Relaxed surfaces of Fe7Ni16B6 (I4/mmm)

Miller indices refer to the conventional cell with roughly a = 7.4 Å, c = 10.4 Å. A slab's termination, or an adsorbate's site, needn't be the most stable one. Unless it was free, the lattice is the bulk crystal's, which may come from another functional.

A (101) slab (12 B, 14 Fe and 32 Ni atoms, net moment 46.1 μB), relaxed in RPBE:
58
Lattice="7.483 0 0 3.7028 6.5026 0 0 0 24.9728" pbc="T T F"
Ni 7.481 2.295 7.21
Ni 5.696 5.366 7.21
Ni 9.275 5.392 7.204
Fe 2.467 1.434 7.361
Ni 5.056 1.418 7.387
Ni 3.734 3.692 7.387
B 5.752 3.344 7.748
B 9.16 3.387 7.66
B 7.476 6.284 7.66
Fe 0.05 0.029 7.954
Ni 7.484 4.351 8.487
Ni 2.548 0.009 9.421
Ni 1.269 2.209 9.421
Fe 3.789 2.203 9.398
Fe 9.984 4.399 9.412
Fe 8.763 6.499 9.412
Ni 6.311 2.202 9.454
Ni 5.036 4.394 9.454
Ni 0.072 0.042 10.363
Fe 7.51 4.366 10.933
B 1.795 1.043 11.077
B 5.874 1.006 11.124
B 3.781 4.607 11.124
Ni 3.818 0.746 11.486
Ni 2.537 2.949 11.486
Fe 5.062 2.943 11.506
Ni 7.559 2.076 11.767
Ni 5.544 5.542 11.767
Ni 9.491 5.518 11.773
Ni 1.849 1.075 13.2
Ni 5.796 1.051 13.205
Ni 3.781 4.517 13.205
Fe 6.278 3.65 13.467
Ni 8.803 3.644 13.487
Ni 7.523 5.847 13.487
B 7.56 1.986 13.849
B 5.466 5.587 13.849
B 9.546 5.549 13.896
Fe 3.83 2.227 14.04
Ni 0.082 0.048 14.61
Ni 6.305 2.198 15.519
Ni 5.03 4.391 15.519
Fe 2.578 0.094 15.561
Ni 5.09 0.081 15.552
Fe 1.357 2.194 15.561
Ni 2.589 4.383 15.552
Fe 7.551 4.39 15.574
Ni 3.856 2.242 16.486
Fe 0.104 0.061 17.019
B 5.588 3.249 17.225
B 3.864 0.308 17.313
B 2.18 3.205 17.313
Ni 7.606 2.901 17.586
Ni 6.285 5.174 17.586
Fe 8.873 5.158 17.612
Ni 2.065 1.2 17.769
Ni 5.644 1.227 17.763
Ni 3.859 4.298 17.763

A (101) slab with H added as an adsorbate (12 B, 14 Fe, 1 H and 32 Ni atoms, net moment 46 μB), relaxed in RPBE with the first 39 atoms held:
59
Lattice="7.483 0 0 3.7028 6.5026 0 0 0 24.9728" pbc="T T F"
Ni 7.481 2.295 5.96
Ni 5.696 5.366 5.96
Ni 9.275 5.392 5.954
Fe 2.467 1.434 6.111
Ni 5.056 1.418 6.137
Ni 3.734 3.692 6.137
B 9.16 3.387 6.41
B 7.476 6.284 6.41
B 5.752 3.344 6.498
Fe 0.05 0.029 6.704
Ni 7.484 4.351 7.237
Fe 3.789 2.203 8.148
Ni 2.548 0.009 8.171
Ni 1.269 2.209 8.171
Ni 6.311 2.202 8.204
Ni 5.036 4.394 8.204
Fe 9.984 4.399 8.162
Fe 8.763 6.499 8.162
Ni 0.072 0.042 9.113
Fe 7.51 4.366 9.683
B 1.795 1.043 9.827
B 5.874 1.006 9.874
B 3.781 4.607 9.874
Ni 3.818 0.746 10.236
Ni 2.537 2.949 10.236
Fe 5.062 2.943 10.256
Ni 7.559 2.076 10.517
Ni 5.544 5.542 10.517
Ni 9.491 5.518 10.523
Ni 1.849 1.075 11.95
Ni 5.796 1.051 11.955
Ni 3.781 4.517 11.955
Fe 6.278 3.65 12.217
Ni 8.803 3.644 12.237
Ni 7.523 5.847 12.237
B 7.56 1.986 12.599
B 9.546 5.549 12.646
B 5.466 5.587 12.599
Fe 3.83 2.227 12.79
Ni 0.085 0.049 13.376
Fe 2.581 0.096 14.31
Ni 5.091 0.089 14.295
Fe 1.358 2.192 14.303
Ni 6.311 2.202 14.271
Ni 2.596 4.372 14.279
Ni 5.038 4.392 14.27
Fe 7.569 4.4 14.333
Ni 3.859 2.253 15.244
Fe 0.093 0.075 15.797
B 5.582 3.253 15.983
B 3.885 0.303 16.068
B 2.183 3.212 16.051
Ni 7.613 2.908 16.33
Ni 6.309 5.173 16.334
Fe 8.892 5.16 16.382
Ni 2.074 1.203 16.512
Ni 5.644 1.258 16.532
Ni 3.865 4.3 16.541
H 10.455 5.635 17.175

A (101) slab with H added as an adsorbate (12 B, 14 Fe, 1 H and 32 Ni atoms, net moment 46 μB), relaxed in RPBE with the first 39 atoms held:
59
Lattice="7.483 0 0 3.7028 6.5026 0 0 0 24.9728" pbc="T T F"
Ni 7.481 2.295 5.96
Ni 5.696 5.366 5.96
Ni 9.275 5.392 5.954
Fe 2.467 1.434 6.111
Ni 5.056 1.418 6.137
Ni 3.734 3.692 6.137
B 9.16 3.387 6.41
B 7.476 6.284 6.41
B 5.752 3.344 6.498
Fe 0.05 0.029 6.704
Ni 7.484 4.351 7.237
Fe 3.789 2.203 8.148
Ni 2.548 0.009 8.171
Ni 1.269 2.209 8.171
Ni 6.311 2.202 8.204
Ni 5.036 4.394 8.204
Fe 9.984 4.399 8.162
Fe 8.763 6.499 8.162
Ni 0.072 0.042 9.113
Fe 7.51 4.366 9.683
B 1.795 1.043 9.827
B 5.874 1.006 9.874
B 3.781 4.607 9.874
Ni 3.818 0.746 10.236
Ni 2.537 2.949 10.236
Fe 5.062 2.943 10.256
Ni 7.559 2.076 10.517
Ni 5.544 5.542 10.517
Ni 9.491 5.518 10.523
Ni 1.849 1.075 11.95
Ni 5.796 1.051 11.955
Ni 3.781 4.517 11.955
Fe 6.278 3.65 12.217
Ni 8.803 3.644 12.237
Ni 7.523 5.847 12.237
B 7.56 1.986 12.599
B 9.546 5.549 12.646
B 5.466 5.587 12.599
Fe 3.83 2.227 12.79
Ni 0.084 0.049 13.365
Fe 2.579 0.098 14.308
Ni 5.085 0.092 14.285
Fe 1.361 2.193 14.308
Ni 6.308 2.203 14.273
Ni 2.596 4.373 14.285
Ni 5.036 4.391 14.273
Fe 7.565 4.398 14.325
Ni 3.871 2.25 15.266
Fe 0.132 0.076 15.767
B 5.572 3.239 16.003
B 3.879 0.305 16.064
B 2.184 3.22 16.064
Ni 7.609 2.913 16.328
Ni 6.297 5.171 16.328
Fe 8.866 5.154 16.364
Ni 2.079 1.209 16.521
Ni 5.67 1.214 16.538
Ni 3.86 4.326 16.538
H 10.259 5.964 17.12

A (101) slab with H added as an adsorbate (12 B, 14 Fe, 1 H and 32 Ni atoms, net moment 46.1 μB), relaxed in RPBE with the first 39 atoms held:
59
Lattice="7.483 0 0 3.7028 6.5026 0 0 0 24.9728" pbc="T T F"
Ni 7.481 2.295 5.96
Ni 5.696 5.366 5.96
Ni 9.275 5.392 5.954
Fe 2.467 1.434 6.111
Ni 5.056 1.418 6.137
Ni 3.734 3.692 6.137
B 9.16 3.387 6.41
B 7.476 6.284 6.41
B 5.752 3.344 6.498
Fe 0.05 0.029 6.704
Ni 7.484 4.351 7.237
Fe 3.789 2.203 8.148
Ni 2.548 0.009 8.171
Ni 1.269 2.209 8.171
Ni 6.311 2.202 8.204
Ni 5.036 4.394 8.204
Fe 9.984 4.399 8.162
Fe 8.763 6.499 8.162
Ni 0.072 0.042 9.113
Fe 7.51 4.366 9.683
B 1.795 1.043 9.827
B 5.874 1.006 9.874
B 3.781 4.607 9.874
Ni 3.818 0.746 10.236
Ni 2.537 2.949 10.236
Fe 5.062 2.943 10.256
Ni 7.559 2.076 10.517
Ni 5.544 5.542 10.517
Ni 9.491 5.518 10.523
Ni 1.849 1.075 11.95
Ni 5.796 1.051 11.955
Ni 3.781 4.517 11.955
Fe 6.278 3.65 12.217
Ni 8.803 3.644 12.237
Ni 7.523 5.847 12.237
B 7.56 1.986 12.599
B 9.546 5.549 12.646
B 5.466 5.587 12.599
Fe 3.83 2.227 12.79
Ni 0.081 0.048 13.367
Ni 6.289 2.201 14.247
Fe 2.577 0.083 14.315
Ni 5.09 0.075 14.306
Fe 1.368 2.189 14.297
Ni 2.59 4.383 14.301
Ni 5.026 4.395 14.269
Fe 7.556 4.371 14.341
Ni 3.858 2.221 15.244
Fe 0.116 0.039 15.786
B 5.584 3.246 15.96
B 3.869 0.31 16.077
B 2.172 3.195 16.053
Ni 6.282 5.164 16.338
Ni 7.598 2.872 16.373
Fe 8.864 5.139 16.354
Ni 2.072 1.191 16.546
Ni 5.658 1.23 16.532
Ni 3.857 4.276 16.511
H 7.3 1.313 17.124

A (101) slab with OH added as an adsorbate (12 B, 14 Fe, 1 H, 32 Ni and 1 O atoms, net moment 46.4 μB), relaxed in RPBE with the first 39 atoms held:
60
Lattice="7.483 0 0 3.7028 6.5026 0 0 0 24.9728" pbc="T T F"
Ni 7.481 2.295 5.96
Ni 5.696 5.366 5.96
Ni 9.275 5.392 5.954
Fe 2.467 1.434 6.111
Ni 5.056 1.418 6.137
Ni 3.734 3.692 6.137
B 9.16 3.387 6.41
B 7.476 6.284 6.41
B 5.752 3.344 6.498
Fe 0.05 0.029 6.704
Ni 7.484 4.351 7.237
Fe 3.789 2.203 8.148
Ni 2.548 0.009 8.171
Ni 1.269 2.209 8.171
Ni 6.311 2.202 8.204
Ni 5.036 4.394 8.204
Fe 9.984 4.399 8.162
Fe 8.763 6.499 8.162
Ni 0.072 0.042 9.113
Fe 7.51 4.366 9.683
B 1.795 1.043 9.827
B 5.874 1.006 9.874
B 3.781 4.607 9.874
Ni 3.818 0.746 10.236
Ni 2.537 2.949 10.236
Fe 5.062 2.943 10.256
Ni 7.559 2.076 10.517
Ni 5.544 5.542 10.517
Ni 9.491 5.518 10.523
Ni 1.849 1.075 11.95
Ni 5.796 1.051 11.955
Ni 3.781 4.517 11.955
Fe 6.278 3.65 12.217
Ni 8.803 3.644 12.237
Ni 7.523 5.847 12.237
B 7.56 1.986 12.599
B 9.546 5.549 12.646
B 5.466 5.587 12.599
Fe 3.83 2.227 12.79
Ni 0.079 0.045 13.355
Fe 2.576 0.105 14.302
Ni 5.099 0.083 14.307
Fe 1.364 2.185 14.3
Ni 6.312 2.197 14.273
Ni 2.595 4.388 14.305
Ni 5.032 4.399 14.275
Fe 7.564 4.397 14.323
Ni 3.886 2.262 15.231
Fe 0.235 0.139 15.74
B 3.866 0.305 16.017
B 2.175 3.206 16.012
B 5.569 3.24 15.993
Ni 7.604 2.913 16.329
Ni 6.298 5.167 16.33
Fe 8.824 5.127 16.447
Ni 2.15 1.249 16.553
Ni 5.64 1.25 16.56
Ni 3.871 4.285 16.564
O 10.38 6.009 17.495
H 10.614 6.152 18.427

A (101) slab with OH added as an adsorbate (12 B, 14 Fe, 1 H, 32 Ni and 1 O atoms, net moment 46.4 μB), relaxed in RPBE with the first 39 atoms held:
60
Lattice="7.483 0 0 3.7028 6.5026 0 0 0 24.9728" pbc="T T F"
Ni 7.481 2.295 5.96
Ni 5.696 5.366 5.96
Ni 9.275 5.392 5.954
Fe 2.467 1.434 6.111
Ni 5.056 1.418 6.137
Ni 3.734 3.692 6.137
B 9.16 3.387 6.41
B 7.476 6.284 6.41
B 5.752 3.344 6.498
Fe 0.05 0.029 6.704
Ni 7.484 4.351 7.237
Fe 3.789 2.203 8.148
Ni 2.548 0.009 8.171
Ni 1.269 2.209 8.171
Ni 6.311 2.202 8.204
Ni 5.036 4.394 8.204
Fe 9.984 4.399 8.162
Fe 8.763 6.499 8.162
Ni 0.072 0.042 9.113
Fe 7.51 4.366 9.683
B 1.795 1.043 9.827
B 5.874 1.006 9.874
B 3.781 4.607 9.874
Ni 3.818 0.746 10.236
Ni 2.537 2.949 10.236
Fe 5.062 2.943 10.256
Ni 7.559 2.076 10.517
Ni 5.544 5.542 10.517
Ni 9.491 5.518 10.523
Ni 1.849 1.075 11.95
Ni 5.796 1.051 11.955
Ni 3.781 4.517 11.955
Fe 6.278 3.65 12.217
Ni 8.803 3.644 12.237
Ni 7.523 5.847 12.237
B 7.56 1.986 12.599
B 9.546 5.549 12.646
B 5.466 5.587 12.599
Fe 3.83 2.227 12.79
Ni 0.077 0.048 13.339
Fe 2.569 0.096 14.28
Ni 5.113 0.087 14.321
Fe 1.362 2.204 14.309
Ni 6.326 2.197 14.297
Ni 2.601 4.402 14.323
Ni 5.048 4.395 14.261
Fe 7.586 4.415 14.358
Ni 3.882 2.239 15.214
Fe 0.133 0.097 15.712
B 3.836 0.305 15.953
B 2.186 3.243 16.05
B 5.602 3.233 15.978
Ni 6.284 5.186 16.329
Ni 7.631 2.936 16.355
Ni 2.088 1.227 16.51
Ni 3.901 4.289 16.486
Ni 5.62 1.258 16.64
Fe 8.941 5.221 16.575
O 9.421 6.411 18.086
H 10.32 6.288 18.435

A (101) slab with OH added as an adsorbate (12 B, 14 Fe, 1 H, 32 Ni and 1 O atoms, net moment 46.3 μB), relaxed in RPBE with the first 39 atoms held:
60
Lattice="7.483 0 0 3.7028 6.5026 0 0 0 24.9728" pbc="T T F"
Ni 7.481 2.295 5.96
Ni 5.696 5.366 5.96
Ni 9.275 5.392 5.954
Fe 2.467 1.434 6.111
Ni 5.056 1.418 6.137
Ni 3.734 3.692 6.137
B 9.16 3.387 6.41
B 7.476 6.284 6.41
B 5.752 3.344 6.498
Fe 0.05 0.029 6.704
Ni 7.484 4.351 7.237
Fe 3.789 2.203 8.148
Ni 2.548 0.009 8.171
Ni 1.269 2.209 8.171
Ni 6.311 2.202 8.204
Ni 5.036 4.394 8.204
Fe 9.984 4.399 8.162
Fe 8.763 6.499 8.162
Ni 0.072 0.042 9.113
Fe 7.51 4.366 9.683
B 1.795 1.043 9.827
B 5.874 1.006 9.874
B 3.781 4.607 9.874
Ni 3.818 0.746 10.236
Ni 2.537 2.949 10.236
Fe 5.062 2.943 10.256
Ni 7.559 2.076 10.517
Ni 5.544 5.542 10.517
Ni 9.491 5.518 10.523
Ni 1.849 1.075 11.95
Ni 5.796 1.051 11.955
Ni 3.781 4.517 11.955
Fe 6.278 3.65 12.217
Ni 8.803 3.644 12.237
Ni 7.523 5.847 12.237
B 7.56 1.986 12.599
B 9.546 5.549 12.646
B 5.466 5.587 12.599
Fe 3.83 2.227 12.79
Ni 0.084 0.049 13.367
Fe 2.586 0.102 14.303
Ni 5.094 0.091 14.293
Fe 1.346 2.19 14.321
Ni 6.3 2.197 14.27
Ni 2.594 4.392 14.306
Ni 5.028 4.395 14.265
Fe 7.548 4.399 14.344
Ni 3.809 2.269 15.238
Fe 7.439 0.123 15.781
B 5.601 3.255 15.93
B 3.879 0.311 16.028
B 2.192 3.206 16.081
Ni 7.613 2.896 16.345
Fe 8.876 5.164 16.344
Ni 6.363 5.14 16.396
Ni 5.565 1.297 16.549
Ni 2.085 1.2 16.58
Ni 3.882 4.285 16.575
O 4.669 6.054 17.483
H 4.347 6.224 18.385
